Relaxed structures from a DFT study of H2O adsorbed on Co/Si-terminated CoSi2(110)

They can include metastable forms and reference structures, such as a clean host or a free molecule. Learned potentials proposed many of the starting structures, and made any amorphous part.

A slab (Co30H2OSi60), relaxed in rev-vdW-DF2 with the first 54 atoms held:
93
Lattice="11.3475 0 0 -3.7825 10.6985 0 0 0 22.5" pbc="T T F"
Co 0 0 6
Si 6.935 0.446 6
Si 9.456 1.337 6
Co 5.043 1.783 6
Si 0.63 2.229 6
Si 3.152 3.12 6
Co -1.261 3.566 6
Si 5.674 4.012 6
Si 8.195 4.904 6
Co 3.783 5.349 6
Si -0.63 5.795 6
Si 1.891 6.687 6
Co -2.522 7.132 6
Si 4.413 7.578 6
Si 6.935 8.47 6
Co 2.522 8.915 6
Si -1.891 9.361 6
Si 0.63 10.253 6
Si 1.261 0.446 7.891
Co 8.195 0.892 7.891
Si 3.783 1.337 7.891
Si 6.304 2.229 7.891
Co 1.891 2.675 7.891
Si 8.826 3.12 7.891
Si 0 4.012 7.891
Co 6.935 4.458 7.891
Si 2.522 4.904 7.891
Si 5.043 5.795 7.891
Co 0.63 6.241 7.891
Si 7.565 6.687 7.891
Si -1.261 7.578 7.891
Co 5.674 8.024 7.891
Si 1.261 8.47 7.891
Si 3.782 9.361 7.891
Co -0.63 9.807 7.891
Si 6.304 10.253 7.891
Co 0 0 9.783
Si 6.935 0.446 9.783
Si 9.456 1.337 9.783
Co 5.043 1.783 9.783
Si 0.63 2.229 9.783
Si 3.152 3.12 9.783
Co -1.261 3.566 9.783
Si 5.674 4.012 9.783
Si 8.195 4.904 9.783
Co 3.783 5.349 9.783
Si -0.63 5.795 9.783
Si 1.891 6.687 9.783
Co -2.522 7.132 9.783
Si 4.413 7.578 9.783
Si 6.935 8.47 9.783
Co 2.522 8.915 9.783
Si -1.891 9.361 9.783
Si 0.63 10.253 9.783
Co 1.895 2.691 11.616
Co 6.919 4.466 11.637
Co 0.645 6.235 11.614
Co 5.669 8.007 11.638
Co -0.629 9.806 11.628
Si 1.26 0.456 11.688
Co 8.195 0.892 11.685
Si 3.784 1.342 11.693
Si 6.286 2.235 11.692
Si 8.826 3.14 11.689
Si -0.007 4.014 11.698
Si 7.58 6.69 11.699
Si -1.259 7.565 11.693
Si 1.269 8.468 11.694
Si 3.775 9.348 11.691
Si 6.317 10.237 11.686
Si 2.562 4.919 11.758
Si 4.998 5.778 11.755
Si 6.855 0.421 13.492
Si 9.534 1.369 13.482
Si 5.714 4.006 13.543
Si 8.18 4.893 13.545
Si 4.44 7.61 13.534
Si 6.939 8.463 13.542
Si -1.859 9.359 13.536
Si 0.606 10.241 13.548
Co 5.019 1.8 13.568
Si 0.671 2.249 13.569
Si 3.081 3.077 13.553
Co -1.258 3.591 13.56
Si -0.57 5.827 13.568
Si 1.809 6.676 13.555
Co -2.509 7.122 13.565
Co 2.52 8.891 13.568
Co -3.765 10.693 13.55
Co 3.782 5.343 13.705
O 3.751 5.327 15.875
H 2.829 5.493 16.149
H 4.259 6.104 16.18

A slab (Co30H2OSi60), relaxed in rev-vdW-DF2 with the first 54 atoms held:
93
Lattice="11.3475 0 0 -3.7825 10.6985 0 0 0 22.5" pbc="T T F"
Co 0 0 6
Si 6.935 0.446 6
Si 9.456 1.337 6
Co 5.043 1.783 6
Si 0.63 2.229 6
Si 3.152 3.12 6
Co -1.261 3.566 6
Si 5.674 4.012 6
Si 8.195 4.904 6
Co 3.783 5.349 6
Si -0.63 5.795 6
Si 1.891 6.687 6
Co -2.522 7.132 6
Si 4.413 7.578 6
Si 6.935 8.47 6
Co 2.522 8.915 6
Si -1.891 9.361 6
Si 0.63 10.253 6
Si 1.261 0.446 7.891
Co 8.195 0.892 7.891
Si 3.783 1.337 7.891
Si 6.304 2.229 7.891
Co 1.891 2.675 7.891
Si 8.826 3.12 7.891
Si 0 4.012 7.891
Co 6.935 4.458 7.891
Si 2.522 4.904 7.891
Si 5.043 5.795 7.891
Co 0.63 6.241 7.891
Si 7.565 6.687 7.891
Si -1.261 7.578 7.891
Co 5.674 8.024 7.891
Si 1.261 8.47 7.891
Si 3.782 9.361 7.891
Co -0.63 9.807 7.891
Si 6.304 10.253 7.891
Co 0 0 9.783
Si 6.935 0.446 9.783
Si 9.456 1.337 9.783
Co 5.043 1.783 9.783
Si 0.63 2.229 9.783
Si 3.152 3.12 9.783
Co -1.261 3.566 9.783
Si 5.674 4.012 9.783
Si 8.195 4.904 9.783
Co 3.783 5.349 9.783
Si -0.63 5.795 9.783
Si 1.891 6.687 9.783
Co -2.522 7.132 9.783
Si 4.413 7.578 9.783
Si 6.935 8.47 9.783
Co 2.522 8.915 9.783
Si -1.891 9.361 9.783
Si 0.63 10.253 9.783
Co 8.178 0.898 11.61
Co 1.906 2.669 11.635
Co 6.933 4.441 11.611
Co 5.673 8.025 11.622
Si 1.242 0.45 11.697
Si 8.832 3.117 11.698
Si -0.002 3.99 11.689
Si 2.542 4.897 11.695
Si 5.043 5.792 11.692
Co 0.631 6.239 11.69
Si 7.564 6.675 11.687
Si -1.272 7.589 11.685
Si 1.27 8.477 11.688
Si 3.777 9.364 11.693
Co -0.625 9.825 11.663
Si 6.299 10.265 11.693
Si 3.825 1.361 11.751
Si 6.265 2.215 11.756
Si 0.653 2.241 13.548
Si 3.105 3.124 13.545
Si 5.754 4.067 13.546
Si -0.716 5.758 13.481
Si 1.978 6.711 13.489
Co 8.804 7.13 13.548
Si 4.451 7.585 13.55
Si 6.894 8.471 13.543
Si -1.94 9.353 13.516
Si 0.651 10.239 13.513
Co 11.326 0.018 13.563
Si 7.017 0.458 13.564
Si 9.38 1.304 13.571
Co 10.085 3.535 13.561
Si 8.15 4.872 13.574
Co 3.81 5.329 13.571
Co 2.533 8.933 13.565
Co 5.047 1.792 13.702
O 5.093 1.823 15.871
H 5.966 2.17 16.136
H 4.442 2.485 16.175

A slab (Co30H2OSi60), relaxed in rev-vdW-DF2 with the first 54 atoms held:
93
Lattice="11.3475 0 0 -3.7825 10.6985 0 0 0 22.5" pbc="T T F"
Co 0 0 6
Si 6.935 0.446 6
Si 9.456 1.337 6
Co 5.043 1.783 6
Si 0.63 2.229 6
Si 3.152 3.12 6
Co -1.261 3.566 6
Si 5.674 4.012 6
Si 8.195 4.904 6
Co 3.783 5.349 6
Si -0.63 5.795 6
Si 1.891 6.687 6
Co -2.522 7.132 6
Si 4.413 7.578 6
Si 6.935 8.47 6
Co 2.522 8.915 6
Si -1.891 9.361 6
Si 0.63 10.253 6
Si 1.261 0.446 7.891
Co 8.195 0.892 7.891
Si 3.783 1.337 7.891
Si 6.304 2.229 7.891
Co 1.891 2.675 7.891
Si 8.826 3.12 7.891
Si 0 4.012 7.891
Co 6.935 4.458 7.891
Si 2.522 4.904 7.891
Si 5.043 5.795 7.891
Co 0.63 6.241 7.891
Si 7.565 6.687 7.891
Si -1.261 7.578 7.891
Co 5.674 8.024 7.891
Si 1.261 8.47 7.891
Si 3.782 9.361 7.891
Co -0.63 9.807 7.891
Si 6.304 10.253 7.891
Co 0 0 9.783
Si 6.935 0.446 9.783
Si 9.456 1.337 9.783
Co 5.043 1.783 9.783
Si 0.63 2.229 9.783
Si 3.152 3.12 9.783
Co -1.261 3.566 9.783
Si 5.674 4.012 9.783
Si 8.195 4.904 9.783
Co 3.783 5.349 9.783
Si -0.63 5.795 9.783
Si 1.891 6.687 9.783
Co -2.522 7.132 9.783
Si 4.413 7.578 9.783
Si 6.935 8.47 9.783
Co 2.522 8.915 9.783
Si -1.891 9.361 9.783
Si 0.63 10.253 9.783
Co 1.885 2.67 11.611
Co 6.944 4.451 11.641
Co 0.631 6.238 11.621
Co -0.638 9.812 11.613
Si 1.258 0.448 11.691
Co 8.196 0.902 11.657
Si 3.787 1.343 11.698
Si 6.289 2.228 11.704
Si 8.844 3.131 11.706
Si -0.01 4.007 11.702
Si 2.508 4.895 11.67
Si 5.048 5.771 11.684
Si 7.587 6.669 11.694
Si -1.258 7.581 11.694
Si 1.248 8.463 11.678
Si 3.769 9.382 11.681
Si 6.308 10.272 11.689
Co 5.671 8.021 11.756
Si 7.098 8.529 13.432
Si 6.907 0.431 13.529
Si 9.481 1.344 13.522
Si 5.677 4.023 13.545
Si 8.188 4.903 13.541
Co 3.752 5.289 13.511
Si 4.261 7.525 13.474
Co 2.475 8.922 13.527
Si 0.574 10.255 13.548
Co 0.026 0.034 13.558
Co 5.029 1.787 13.572
Si 0.683 2.273 13.564
Si 3.087 3.066 13.562
Co -1.253 3.579 13.582
Si -0.559 5.804 13.555
Si 1.852 6.657 13.593
Co -2.48 7.12 13.566
Si -1.822 9.386 13.579
H 5.384 6.537 15.641
O 5.092 7.475 15.583
H 4.302 7.549 16.158

A slab (Co30H2OSi60), relaxed in rev-vdW-DF2 with the first 54 atoms held:
93
Lattice="11.3475 0 0 -3.7825 10.6985 0 0 0 22.5" pbc="T T F"
Co 0 0 6
Si 6.935 0.446 6
Si 9.456 1.337 6
Co 5.043 1.783 6
Si 0.63 2.229 6
Si 3.152 3.12 6
Co -1.261 3.566 6
Si 5.674 4.012 6
Si 8.195 4.904 6
Co 3.783 5.349 6
Si -0.63 5.795 6
Si 1.891 6.687 6
Co -2.522 7.132 6
Si 4.413 7.578 6
Si 6.935 8.47 6
Co 2.522 8.915 6
Si -1.891 9.361 6
Si 0.63 10.253 6
Si 1.261 0.446 7.891
Co 8.195 0.892 7.891
Si 3.783 1.337 7.891
Si 6.304 2.229 7.891
Co 1.891 2.675 7.891
Si 8.826 3.12 7.891
Si 0 4.012 7.891
Co 6.935 4.458 7.891
Si 2.522 4.904 7.891
Si 5.043 5.795 7.891
Co 0.63 6.241 7.891
Si 7.565 6.687 7.891
Si -1.261 7.578 7.891
Co 5.674 8.024 7.891
Si 1.261 8.47 7.891
Si 3.782 9.361 7.891
Co -0.63 9.807 7.891
Si 6.304 10.253 7.891
Co 0 0 9.783
Si 6.935 0.446 9.783
Si 9.456 1.337 9.783
Co 5.043 1.783 9.783
Si 0.63 2.229 9.783
Si 3.152 3.12 9.783
Co -1.261 3.566 9.783
Si 5.674 4.012 9.783
Si 8.195 4.904 9.783
Co 3.783 5.349 9.783
Si -0.63 5.795 9.783
Si 1.891 6.687 9.783
Co -2.522 7.132 9.783
Si 4.413 7.578 9.783
Si 6.935 8.47 9.783
Co 2.522 8.915 9.783
Si -1.891 9.361 9.783
Si 0.63 10.253 9.783
Co 8.179 0.9 11.642
Co 1.905 2.668 11.614
Co 6.929 4.442 11.639
Co 0.633 6.24 11.626
Co -0.626 9.823 11.615
Si 1.255 0.448 11.697
Si 8.84 3.126 11.698
Si 0.001 4.001 11.693
Si 2.53 4.902 11.694
Si 5.035 5.782 11.691
Si 7.579 6.671 11.687
Si -1.261 7.588 11.688
Co 5.673 8.023 11.686
Si 1.263 8.474 11.693
Si 3.765 9.366 11.692
Si 6.305 10.271 11.688
Si 3.822 1.352 11.757
Si 6.258 2.214 11.754
Si 6.965 0.438 13.537
Si 9.452 1.331 13.539
Si 5.701 4.045 13.535
Si 8.198 4.898 13.541
Si -0.593 5.796 13.538
Si 1.864 6.672 13.55
Si 4.332 7.552 13.491
Si 7.015 8.5 13.482
Co 0.005 0.022 13.559
Si 0.688 2.26 13.568
Si 3.066 3.11 13.554
Co -1.249 3.56 13.565
Co 3.78 5.323 13.569
Co -2.503 7.126 13.551
Co 2.498 8.931 13.568
Si -1.847 9.381 13.57
Si 0.56 10.209 13.554
Co 5.041 1.778 13.705
O 5.004 1.762 15.875
H 4.072 1.87 16.145
H 5.461 2.569 16.181

A slab (Co30H2OSi60), relaxed in rev-vdW-DF2 with the first 54 atoms held:
93
Lattice="11.3475 0 0 -3.7825 10.6985 0 0 0 22.5" pbc="T T F"
Co 0 0 6
Si 6.935 0.446 6
Si 9.456 1.337 6
Co 5.043 1.783 6
Si 0.63 2.229 6
Si 3.152 3.12 6
Co -1.261 3.566 6
Si 5.674 4.012 6
Si 8.195 4.904 6
Co 3.783 5.349 6
Si -0.63 5.795 6
Si 1.891 6.687 6
Co -2.522 7.132 6
Si 4.413 7.578 6
Si 6.935 8.47 6
Co 2.522 8.915 6
Si -1.891 9.361 6
Si 0.63 10.253 6
Si 1.261 0.446 7.891
Co 8.195 0.892 7.891
Si 3.783 1.337 7.891
Si 6.304 2.229 7.891
Co 1.891 2.675 7.891
Si 8.826 3.12 7.891
Si 0 4.012 7.891
Co 6.935 4.458 7.891
Si 2.522 4.904 7.891
Si 5.043 5.795 7.891
Co 0.63 6.241 7.891
Si 7.565 6.687 7.891
Si -1.261 7.578 7.891
Co 5.674 8.024 7.891
Si 1.261 8.47 7.891
Si 3.782 9.361 7.891
Co -0.63 9.807 7.891
Si 6.304 10.253 7.891
Co 0 0 9.783
Si 6.935 0.446 9.783
Si 9.456 1.337 9.783
Co 5.043 1.783 9.783
Si 0.63 2.229 9.783
Si 3.152 3.12 9.783
Co -1.261 3.566 9.783
Si 5.674 4.012 9.783
Si 8.195 4.904 9.783
Co 3.783 5.349 9.783
Si -0.63 5.795 9.783
Si 1.891 6.687 9.783
Co -2.522 7.132 9.783
Si 4.413 7.578 9.783
Si 6.935 8.47 9.783
Co 2.522 8.915 9.783
Si -1.891 9.361 9.783
Si 0.63 10.253 9.783
Co 1.883 2.682 11.611
Co 0.626 6.235 11.61
Co 5.683 8.017 11.646
Co -0.627 9.802 11.62
Si 1.266 0.448 11.693
Si 3.768 1.331 11.675
Si 6.291 2.248 11.686
Si 8.826 3.141 11.687
Si -0.005 4.015 11.694
Co 6.935 4.469 11.651
Si 2.528 4.91 11.7
Si 5.028 5.792 11.705
Si 7.584 6.695 11.705
Si -1.268 7.572 11.702
Si 1.253 8.462 11.677
Si 3.785 9.338 11.685
Si 6.325 10.234 11.69
Co 8.187 0.887 11.752
Si 9.635 1.397 13.409
Si 6.783 0.39 13.503
Co 4.989 1.799 13.52
Si 3.089 3.128 13.549
Si 5.658 4.005 13.536
Si 8.206 4.903 13.531
Si 4.412 7.587 13.54
Si 6.94 8.471 13.536
Co 2.497 8.861 13.522
Si 0.701 2.259 13.578
Co -1.245 3.598 13.563
Co 3.771 5.353 13.577
Si -0.574 5.834 13.562
Si 1.829 6.635 13.56
Co -2.512 7.137 13.58
Si -1.819 9.367 13.556
Si 0.591 10.231 13.593
Co -3.739 10.685 13.565
O 7.473 0.627 15.571
H 8.271 0.072 15.712
H 7.756 1.557 15.716
